Relaxed crystal structures

Nb6AuAl (Pm-3), relaxed in r2SCAN:
{"group": "Pm-3", "cell": {"a": 5.202}, "sites": [["Nb", "6f", 0.2488, 0, 0.5], ["Al", "1a", 0, 0, 0], ["Au", "1b", 0.5, 0.5, 0.5]]}

Ta6AuAl (Pm-3), relaxed in r2SCAN:
{"group": "Pm-3", "cell": {"a": 5.192}, "sites": [["Ta", "6f", 0.2494, 0, 0.5], ["Al", "1a", 0, 0, 0], ["Au", "1b", 0.5, 0.5, 0.5]]}

ScReAl (Imma), relaxed in PBEsol:
{"group": "Imma", "cell": {"a": 5.266, "b": 5.192, "c": 7.39}, "sites": [["Sc", "4e", 0, 0.25, 0.3664], ["Re", "4a", 0, 0, 0], ["Al", "4d", 0.25, 0.25, 0.75]]}

Sc4Re5Al3 (P-6m2), relaxed in r2SCAN:
{"group": "P-6m2", "cell": {"a": 5.305, "c": 8.584}, "sites": [["Sc", "2h", "1/3", "2/3", 0.3035], ["Sc", "2i", "2/3", "1/3", 0.1843], ["Re", "2g", 0, 0, 0.2403], ["Re", "3j", 0.1728, 0.8272, 0], ["Al", "3k", 0.8355, 0.1645, 0.5]]}
